Relaxed structures: Cmcm CaSO4(100) on R-3m Ge4As2Te7(0001)

2 cells of CaSO4(100) on 6 of Ge4As2Te7(0001), with [001] along [10-10]; the film is strained by +2.9% and +0.5% in the plane and −0.2% along its normal. The learned potential PET-MAD placed the film on the substrate, for up to three pairs of terminations. DFT then relaxed up to 6 Å on each side of the interface, with the rest of the substrate held and the rest of the film rigid, and the same atoms of each slab alone.

The interface (12 As, 24 Ca, 24 Ge, 96 O, 24 S and 42 Te atoms), relaxed in r2SCAN+rVV10:
222
Lattice="0 7.1746 0 -12.4268 0 0 0 0 56" pbc="T T F"
Te -12.425 0.001 6.591
Te -8.283 0.001 6.591
Te -4.141 0.001 6.591
Te -10.354 3.588 6.591
Te -6.212 3.588 6.591
Te -2.07 3.588 6.591
As -8.284 2.392 8.128
As -4.141 2.392 8.128
As 0.001 2.392 8.128
As -10.355 5.979 8.128
As -6.213 5.979 8.128
As -2.07 5.979 8.128
Te -10.351 1.198 9.964
Te -6.209 1.198 9.964
Te -2.067 1.198 9.964
Te -12.422 4.785 9.964
Te -8.28 4.785 9.964
Te -4.138 4.785 9.964
Ge -8.285 0 11.628
Ge -4.142 0 11.628
Ge 0 0 11.628
Ge -10.356 3.587 11.628
Ge -6.213 3.587 11.628
Ge -2.071 3.587 11.628
Te -8.285 2.392 13.424
Te -4.142 2.392 13.424
Te 0 2.392 13.424
Te -10.356 5.979 13.424
Te -6.213 5.979 13.424
Te -2.071 5.979 13.424
Ge -10.356 1.196 15.137
Ge -6.213 1.196 15.137
Ge -2.071 1.196 15.137
Ge -8.285 4.783 15.137
Ge -4.142 4.783 15.137
Ge 0 4.783 15.137
Te -8.285 0 16.897
Te -4.142 0 16.897
Te 0 0 16.897
Te -10.356 3.587 16.897
Te -6.213 3.587 16.897
Te -2.071 3.587 16.897
Ge -8.285 2.392 18.658
Ge -4.142 2.392 18.658
Ge 0 2.392 18.658
Ge -10.356 5.979 18.658
Ge -6.213 5.979 18.658
Ge -2.071 5.979 18.658
Te -10.356 1.196 20.371
Te -6.213 1.196 20.371
Te -2.071 1.196 20.371
Te -8.285 4.783 20.371
Te -4.142 4.783 20.371
Te 0 4.783 20.371
Ge -8.285 0 22.166
Ge -4.142 0 22.166
Ge 0 0 22.166
Ge -10.356 3.587 22.166
Ge -6.213 3.587 22.166
Ge -2.071 3.587 22.166
Te -0.014 2.383 23.833
Te -6.216 5.973 23.83
Te -8.272 2.397 23.876
Te -4.146 2.38 23.879
Te -10.365 5.981 23.898
Te -2.056 5.969 23.86
As -10.343 1.153 25.706
As -6.213 1.247 25.711
As -2.07 1.23 25.696
As -8.297 4.767 25.727
As -4.144 4.768 25.697
As -12.416 4.861 25.7
Te -8.327 0.031 27.236
Te -4.126 0 27.241
Te -6.195 3.579 27.197
Te -2.118 3.584 27.224
Te -12.401 7.171 27.197
Te -10.33 3.628 27.258
O -6.619 1.657 29.833
O -0.408 1.833 29.827
O -0.354 5.244 29.83
O -6.565 5.425 29.829
O -10.945 0.571 30.768
O -4.729 2.913 30.779
O -8.445 4.157 30.78
O -2.237 6.501 30.785
O -4.705 0.553 30.902
S -5.625 1.726 30.905
S -11.839 1.758 30.898
O -10.918 2.93 30.897
O -2.273 4.141 30.891
S -7.559 5.35 30.901
S -1.347 5.31 30.902
O -8.487 6.517 30.895
Ca -8.711 1.744 30.994
Ca -2.5 1.738 30.996
Ca -10.686 5.326 30.988
Ca -4.474 5.331 31
O -0.174 1.697 32.179
O -6.389 1.783 32.185
O -6.795 5.3 32.182
O -0.583 5.354 32.183
O -9.603 1.722 33.218
O -3.389 1.743 33.218
O -9.795 5.309 33.217
O -3.582 5.331 33.218
O -7.855 0.539 34.434
O -1.646 0.543 34.429
Ca -11.857 1.728 34.421
S -8.737 1.728 34.422
Ca -5.644 1.736 34.423
S -2.523 1.736 34.422
O -7.86 2.92 34.43
O -1.642 2.925 34.436
O -11.542 4.125 34.434
O -5.326 4.132 34.428
S -10.662 5.314 34.422
Ca -7.541 5.316 34.421
S -4.449 5.324 34.423
Ca -1.327 5.322 34.422
O -11.539 6.506 34.429
O -5.329 6.514 34.436
O -9.643 1.731 35.597
O -3.43 1.731 35.597
O -9.755 5.319 35.597
O -3.542 5.319 35.597
O -6.536 1.729 36.702
O -0.322 1.729 36.702
O -6.648 5.316 36.699
O -0.434 5.316 36.699
O -10.965 0.549 37.879
O -4.751 0.549 37.879
S -11.857 1.73 37.883
Ca -8.774 1.727 37.882
S -5.644 1.73 37.883
Ca -2.561 1.727 37.882
O -10.963 2.912 37.885
O -4.749 2.912 37.885
O -8.434 4.135 37.882
O -2.22 4.135 37.882
Ca -10.623 5.319 37.882
S -7.539 5.317 37.881
Ca -4.41 5.319 37.882
S -1.326 5.317 37.881
O -8.433 6.497 37.88
O -2.22 6.497 37.88
O -6.537 1.731 39.063
O -0.323 1.731 39.063
O -6.649 5.319 39.063
O -0.435 5.319 39.063
O -9.642 1.729 40.167
O -3.429 1.729 40.167
O -9.754 5.316 40.165
O -3.541 5.316 40.165
O -7.858 0.549 41.345
O -1.645 0.549 41.345
Ca -11.881 1.727 41.348
S -8.75 1.73 41.348
Ca -5.668 1.727 41.348
S -2.537 1.73 41.348
O -11.541 4.135 41.348
O -5.327 4.135 41.348
S -10.646 5.317 41.347
Ca -7.516 5.319 41.347
S -4.433 5.317 41.347
Ca -1.303 5.319 41.347
O -11.54 6.497 41.346
O -5.326 6.497 41.346
O -7.856 2.912 41.351
O -1.642 2.912 41.351
O -9.643 1.731 42.529
O -3.43 1.731 42.529
O -9.755 5.319 42.529
O -3.542 5.319 42.529
O -6.536 1.729 43.633
O -0.322 1.729 43.633
O -6.648 5.316 43.631
O -0.434 5.316 43.631
O -10.968 0.539 44.802
O -4.755 0.539 44.802
S -11.848 1.729 44.809
Ca -8.759 1.729 44.817
S -5.634 1.729 44.809
Ca -2.546 1.729 44.817
O -10.969 2.92 44.805
O -4.756 2.92 44.805
O -8.427 4.125 44.804
O -2.213 4.125 44.804
Ca -10.639 5.317 44.816
S -7.549 5.317 44.807
Ca -4.426 5.317 44.816
S -1.335 5.317 44.807
O -8.427 6.507 44.802
O -2.214 6.507 44.802
O -6.503 1.726 46.011
O -0.29 1.726 46.011
O -6.678 5.318 46.008
O -0.465 5.318 46.008
O -9.48 1.73 47.07
O -3.267 1.73 47.07
O -9.914 5.318 47.068
O -3.7 5.318 47.068
Ca -11.804 1.731 48.205
Ca -5.59 1.731 48.205
Ca -7.598 5.319 48.205
Ca -1.385 5.319 48.205
O -7.82 0.553 48.433
O -1.607 0.553 48.433
S -8.733 1.733 48.365
S -2.519 1.733 48.365
O -7.82 2.912 48.428
O -1.607 2.912 48.428
O -11.575 4.139 48.429
O -5.362 4.139 48.429
S -10.664 5.319 48.362
S -4.451 5.319 48.362
O -11.577 6.498 48.424
O -5.363 6.498 48.424
O -9.736 1.733 49.426
O -3.522 1.733 49.426
O -9.662 5.321 49.424
O -3.449 5.321 49.424

The strained slab of Cmcm CaSO4(100) alone (24 Ca, 96 O and 24 S atoms), relaxed in r2SCAN+rVV10:
144
Lattice="0 7.1746 0 -12.4268 0 0 0 0 33.6" pbc="T T F"
O -6.623 1.715 6.991
O -0.41 1.715 6.991
O -6.566 5.303 6.991
O -0.352 5.303 6.99
O -10.926 0.535 7.991
O -4.713 0.535 7.99
O -10.926 2.896 7.992
O -4.713 2.896 7.992
O -8.476 4.122 7.991
O -2.263 4.122 7.991
O -8.476 6.483 7.992
O -2.262 6.483 7.992
S -11.838 1.715 8.055
S -5.624 1.715 8.055
S -7.565 5.302 8.055
S -1.351 5.302 8.055
Ca -8.694 1.715 8.204
Ca -2.481 1.715 8.204
Ca -10.708 5.302 8.204
Ca -4.495 5.302 8.204
O -6.377 1.714 9.348
O -0.163 1.714 9.348
O -6.812 5.301 9.348
O -0.599 5.301 9.348
O -9.609 1.713 10.404
O -3.396 1.712 10.404
O -9.792 5.301 10.404
O -3.579 5.301 10.403
O -7.86 0.522 11.613
O -1.647 0.522 11.613
Ca -11.862 1.713 11.598
S -8.74 1.713 11.607
Ca -5.649 1.713 11.598
S -2.526 1.713 11.607
O -7.861 2.903 11.612
O -1.647 2.904 11.612
O -11.54 4.11 11.611
O -5.327 4.11 11.611
S -10.662 5.301 11.607
Ca -7.54 5.3 11.597
S -4.448 5.301 11.607
Ca -1.326 5.3 11.597
O -11.541 6.491 11.612
O -5.328 6.491 11.611
O -9.645 1.713 12.782
O -3.431 1.713 12.782
O -9.757 5.301 12.782
O -3.543 5.301 12.782
O -6.537 1.711 13.886
O -0.324 1.711 13.886
O -6.649 5.298 13.884
O -0.436 5.298 13.884
O -10.966 0.531 15.064
O -4.753 0.531 15.064
S -11.859 1.712 15.067
Ca -8.776 1.709 15.067
S -5.645 1.712 15.067
Ca -2.563 1.709 15.067
O -10.964 2.894 15.07
O -4.751 2.894 15.07
O -8.435 4.117 15.067
O -2.222 4.117 15.067
Ca -10.624 5.301 15.066
S -7.541 5.299 15.066
Ca -4.411 5.301 15.066
S -1.327 5.299 15.066
O -8.435 6.479 15.065
O -2.221 6.479 15.065
O -6.538 1.713 16.248
O -0.325 1.713 16.248
O -6.65 5.301 16.248
O -0.437 5.301 16.248
O -9.644 1.711 17.352
O -3.431 1.711 17.352
O -9.756 5.298 17.35
O -3.542 5.298 17.35
O -7.859 0.531 18.53
O -1.646 0.531 18.53
Ca -11.883 1.709 18.533
S -8.752 1.712 18.533
Ca -5.669 1.709 18.533
S -2.538 1.712 18.533
O -7.857 2.894 18.536
O -1.644 2.894 18.536
O -11.542 4.117 18.533
O -5.329 4.117 18.533
S -10.648 5.299 18.532
Ca -7.518 5.301 18.532
S -4.434 5.299 18.532
Ca -1.304 5.301 18.532
O -11.542 6.479 18.531
O -5.328 6.479 18.531
O -9.645 1.713 19.714
O -3.431 1.713 19.714
O -9.757 5.301 19.714
O -3.543 5.301 19.714
O -6.537 1.711 20.818
O -0.324 1.711 20.818
O -6.649 5.298 20.816
O -0.436 5.298 20.816
O -10.97 0.521 21.987
O -4.756 0.521 21.987
S -11.85 1.711 21.994
Ca -8.761 1.711 22.003
S -5.636 1.711 21.994
Ca -2.547 1.711 22.003
O -10.971 2.902 21.99
O -4.758 2.902 21.99
O -8.428 4.107 21.989
O -2.215 4.107 21.989
Ca -10.641 5.299 22.001
S -7.55 5.299 21.992
Ca -4.428 5.299 22.001
S -1.337 5.299 21.992
O -8.429 6.489 21.987
O -2.216 6.489 21.987
O -6.505 1.708 23.195
O -0.291 1.708 23.195
O -6.68 5.3 23.193
O -0.467 5.3 23.193
O -9.482 1.713 24.255
O -3.269 1.713 24.255
O -9.915 5.3 24.253
O -3.702 5.3 24.253
Ca -11.805 1.713 25.39
Ca -5.592 1.713 25.39
Ca -7.6 5.301 25.39
Ca -1.386 5.301 25.39
S -8.734 1.715 25.55
S -2.521 1.715 25.55
S -10.666 5.301 25.547
S -4.452 5.301 25.547
O -7.822 0.535 25.618
O -1.608 0.535 25.618
O -7.822 2.894 25.613
O -1.608 2.894 25.613
O -11.577 4.121 25.614
O -5.363 4.121 25.614
O -11.578 6.48 25.609
O -5.365 6.48 25.609
O -9.737 1.715 26.611
O -3.524 1.715 26.611
O -9.664 5.303 26.609
O -3.45 5.303 26.609
